Relaxed surfaces of Sc5N4Tl2 (P-3m1)

Miller indices refer to the conventional cell with roughly a = 3.2 Å, c = 17.9 Å. A slab's termination, or an adsorbate's site, needn't be the most stable one. Unless it was free, the lattice is the bulk crystal's, which may come from another functional.

A (01-13) slab (20 N, 25 Sc and 10 Tl atoms), relaxed in r2SCAN with the first 21 atoms held:
55
Lattice="3.2565 0 0 -1.6283 19.4435 0 0 0 27.4773" pbc="T T F"
N 1.628 1.584 11.478
Sc 0 3.07 11.804
N 1.628 4.768 12.028
Tl 1.628 8.777 12.178
Sc 0 6.138 12.41
Sc 0 14.533 12.528
Tl 1.628 11.894 12.76
N 1.628 15.903 12.91
Sc 0 17.6 13.134
N 1.628 19.087 13.46
Sc 1.628 1.227 13.739
N 0 2.811 14.017
Sc 1.628 4.298 14.343
N 0 5.995 14.567
Tl 0 10.004 14.717
Sc 1.628 7.365 14.949
Sc 1.628 15.76 15.068
Tl 0 13.121 15.299
N 0 17.13 15.45
Sc 1.628 18.828 15.674
N 1.628 0.871 15.999
Tl 1.628 9.43 7.109
Sc 0 12.281 7.5
N 1.628 13.57 7.831
Sc 0 15.257 8.262
N 1.628 16.709 8.491
Sc 0 18.272 8.833
N 0 0.396 9.057
Tl 0 7.476 9.108
Sc 1.628 1.84 9.359
N 0 3.533 9.591
Sc 1.628 4.84 9.824
Tl 0 10.501 9.928
Sc 1.628 13.268 10.01
N 0 14.729 10.375
Sc 1.628 16.363 10.675
N 0 17.9 10.95
Sc 0 0.004 11.253
Sc 0 2.45 16.225
N 1.628 3.998 16.527
Sc 0 5.535 16.803
N 1.628 7.169 17.103
Sc 0 8.63 17.468
Tl 1.628 11.397 17.549
Sc 0 17.058 17.653
N 1.628 18.365 17.886
Sc 1.628 0.614 18.119
N 0 2.058 18.421
Tl 1.628 14.422 18.369
Sc 1.628 3.626 18.644
N 0 5.189 18.986
Sc 1.628 6.641 19.215
N 0 8.328 19.646
Sc 1.628 9.617 19.977
Tl 0 12.468 20.369

A (0001) slab (4 N, 5 Sc and 2 Tl atoms), relaxed in r2SCAN with the first 5 atoms held:
11
Lattice="3.2565 0 0 -1.6283 2.8202 0 0 0 29.9289" pbc="T T F"
Sc 0 0 12.449
N 0 1.88 13.754
Sc 1.628 0.94 14.951
N 0 0 16.381
Sc 0 1.88 17.449
Sc 1.628 0.94 7.431
N 0 0 8.515
Sc 0 1.88 9.947
N 1.628 0.94 11.152
Tl 1.628 0.94 19.997
Tl 0 1.88 22.806

A (10-10) slab (16 N, 20 Sc and 8 Tl atoms), relaxed in r2SCAN:
44
Lattice="3.2565 0 0 0 17.5062 0 0 0 30.8813" pbc="T T F"
Sc 0 12.879 7.609
N 1.628 13.804 8.473
Tl 0 10.105 8.802
Sc 0 15.061 9.635
Sc 1.628 12.489 10.31
N 1.628 16.222 10.471
N 0 13.621 11.299
Sc 0 17.479 11.43
Tl 1.628 9.965 11.928
N 1.628 1.264 12.285
Sc 1.628 14.94 12.281
Tl 0 7.387 12.708
Sc 0 2.458 13.157
Sc 0 12.426 13.166
N 0 16.202 13.17
N 1.628 3.849 14.067
N 1.628 13.517 14.1
Sc 1.628 17.483 14.088
Sc 0 4.994 14.764
N 0 1.31 14.972
Tl 0 9.986 15.016
Sc 0 14.949 15.011
Sc 1.628 2.557 15.87
Tl 1.628 7.52 15.865
N 1.628 16.196 15.91
Sc 1.628 12.513 16.118
Sc 0 0.023 16.793
N 0 3.989 16.782
N 0 13.657 16.815
N 1.628 1.304 17.712
Sc 1.628 5.08 17.715
Sc 1.628 15.048 17.724
Tl 1.628 10.119 18.173
Sc 0 2.567 18.6
N 0 16.242 18.597
Tl 0 7.541 18.954
Sc 1.628 0.027 19.452
N 1.628 3.886 19.582
N 0 1.284 20.41
Sc 0 5.017 20.571
Sc 1.628 2.445 21.246
Tl 1.628 7.401 22.079
N 0 3.702 22.409
Sc 1.628 4.627 23.272

A (0001) slab (4 N, 5 Sc and 2 Tl atoms), relaxed in r2SCAN:
11
Lattice="3.2565 0 0 -1.6283 2.8202 0 0 0 29.8534" pbc="T T F"
Tl 0 1.88 7.311
Sc 1.628 0.94 9.908
N 0 0 10.998
Sc 0 1.88 12.421
N 1.628 0.94 13.623
Sc 0 0 14.927
N 0 1.88 16.231
Sc 1.628 0.94 17.433
N 0 0 18.856
Sc 0 1.88 19.945
Tl 1.628 0.94 22.542

A (01-12) slab (16 N, 20 Sc and 8 Tl atoms), relaxed in r2SCAN with the first 18 atoms held:
44
Lattice="3.2565 0 0 0 18.3925 0 0 0 27.1799" pbc="T T F"
Sc 0 5.912 11.677
Tl 1.628 8.558 11.812
N 0 17.727 11.821
Sc 1.628 0.865 12.315
N 0 2.395 12.81
Tl 1.628 11.564 12.819
Sc 0 14.211 12.954
Sc 1.628 3.822 13.338
N 1.628 15.515 13.521
N 0 5.472 13.794
Sc 0 17.165 13.977
Sc 1.628 6.777 14.361
N 1.628 0.2 14.505
Tl 0 9.423 14.496
Sc 0 1.73 15
N 1.628 3.26 15.494
Tl 0 12.429 15.503
Sc 1.628 15.075 15.638
Tl 1.628 9.982 7.002
Sc 0 12.683 7.643
N 1.628 13.932 8.181
Tl 0 7.61 8.652
Sc 0 15.534 8.807
N 1.628 16.941 9.237
Sc 0 0.049 9.784
Tl 0 10.636 9.875
N 1.628 1.573 10.246
Sc 1.628 13.337 10.275
Sc 0 2.994 10.753
N 0 14.71 10.838
N 1.628 4.605 11.267
Sc 1.628 16.284 11.353
Sc 0 4.706 15.956
N 0 16.363 16.078
N 1.628 6.273 16.463
Sc 1.628 17.998 16.564
Sc 0 7.68 17.017
N 0 1.021 17.071
Sc 1.628 2.546 17.528
Tl 1.628 10.549 17.648
N 0 4.051 18.074
Sc 1.628 5.447 18.488
N 0 7.065 19.136
Sc 1.628 8.248 19.627

A (01-11) slab (16 N, 20 Sc and 8 Tl atoms), relaxed in r2SCAN with the first 24 atoms held:
44
Lattice="3.2565 0 0 -1.6283 17.7319 0 0 0 29.0876" pbc="T T F"
Sc 1.628 15.86 11.693
Sc 1.628 3.217 11.826
N 0 17.192 12.431
N 0 4.779 12.526
Tl 1.628 10.948 12.485
Sc 0 13.544 13.019
Sc 0 0.897 13.152
Sc 1.628 5.982 13.285
Tl 0 8.578 13.819
N 1.628 14.747 13.777
N 1.628 2.335 13.872
Sc 0 16.309 14.478
Sc 0 3.666 14.61
N 1.628 17.64 15.215
N 1.628 5.228 15.311
Tl 0 11.397 15.269
Sc 1.628 13.992 15.803
Sc 1.628 1.346 15.936
Sc 0 6.431 16.069
Tl 1.628 9.026 16.603
N 0 15.196 16.561
N 0 2.783 16.657
Sc 1.628 16.757 17.262
Sc 1.628 4.114 17.394
Sc 0 12.951 7.526
N 1.628 14.029 8.215
Sc 0 15.507 9.105
Tl 0 10.502 9.292
N 1.628 16.82 9.731
Sc 1.628 13.077 10.231
Sc 1.628 0.472 10.507
Tl 1.628 8.08 10.623
N 0 14.379 10.986
N 0 1.894 11.171
N 1.628 0.349 17.916
N 0 5.596 18.102
Tl 1.628 11.895 18.465
Sc 0 1.771 18.58
Sc 1.628 6.898 18.857
N 1.628 3.155 19.357
Tl 0 9.472 19.795
Sc 0 4.468 19.982
N 1.628 5.946 20.873
Sc 0 7.024 21.561

A (01-12) slab (32 N, 40 Sc and 16 Tl atoms), relaxed in r2SCAN with the first 30 atoms held:
88
Lattice="6.513 0 0 0 18.3925 0 0 0 25.6373" pbc="T T F"
Sc 1.628 3.822 11.157
Sc 4.885 3.822 11.157
N 1.628 15.515 11.34
N 4.885 15.515 11.34
N 0 5.472 11.613
N 3.257 5.472 11.613
Sc 0 17.165 11.796
Sc 3.257 17.165 11.796
Sc 1.628 6.777 12.18
Sc 4.885 6.777 12.18
N 1.628 0.2 12.324
N 4.885 0.2 12.324
Tl 0 9.423 12.315
Tl 3.257 9.423 12.315
Sc 0 1.73 12.819
Sc 3.257 1.73 12.819
N 1.628 3.26 13.313
N 4.885 3.26 13.313
Tl 0 12.429 13.322
Tl 3.257 12.429 13.322
Sc 1.628 15.075 13.457
Sc 4.885 15.075 13.457
Sc 0 4.687 13.841
Sc 3.257 4.687 13.841
N 0 16.38 14.025
N 3.257 16.38 14.025
N 1.628 6.337 14.297
N 4.885 6.337 14.297
Sc 1.628 18.03 14.481
Sc 4.885 18.03 14.481
Tl 0 10.735 7.486
Tl 3.257 10.742 7.486
Sc 0 0.419 7.658
N 1.478 1.691 8.127
N 5.035 1.691 8.127
Sc 1.626 13.458 8.145
Sc 4.887 13.458 8.145
Sc 3.257 2.853 8.503
Sc 0 3.105 8.652
N 0 14.664 8.677
N 3.257 14.7 8.679
N 1.622 4.642 9.059
N 4.891 4.642 9.059
Tl 1.633 8.563 9.182
Tl 4.88 8.563 9.182
Sc 1.67 16.247 9.293
Sc 4.843 16.247 9.293
Sc 3.257 5.855 9.447
Sc 0 5.918 9.475
N 0 17.764 9.54
N 3.257 17.649 9.746
Sc 1.658 0.848 10.151
Sc 4.855 0.848 10.151
Tl 1.625 11.437 10.394
Tl 4.888 11.437 10.394
N 3.257 2.374 10.604
N 0 2.424 10.701
Sc 0 14.133 10.801
Sc 3.257 14.105 10.811
Sc 0 7.747 14.827
Sc 3.257 7.719 14.837
N 3.257 1.035 14.937
N 0 1.085 15.034
Tl 1.632 10.415 15.243
Tl 4.881 10.415 15.243
Sc 1.599 2.612 15.487
Sc 4.914 2.612 15.487
N 0 4.203 15.891
N 3.257 4.088 16.098
Sc 3.257 15.934 16.162
Sc 0 15.997 16.191
Sc 1.586 5.605 16.344
Sc 4.927 5.605 16.344
Tl 1.623 13.289 16.455
Tl 4.89 13.289 16.455
N 1.635 17.21 16.579
N 4.878 17.21 16.579
Sc 3.257 0.355 16.985
N 0 7.152 16.958
N 3.257 7.188 16.96
Sc 0 0.606 17.135
N 1.779 1.769 17.51
N 4.734 1.769 17.51
Sc 1.631 8.394 17.492
Sc 4.882 8.394 17.492
Sc 3.257 3.04 17.979
Tl 0 11.11 18.152
Tl 3.257 11.117 18.151
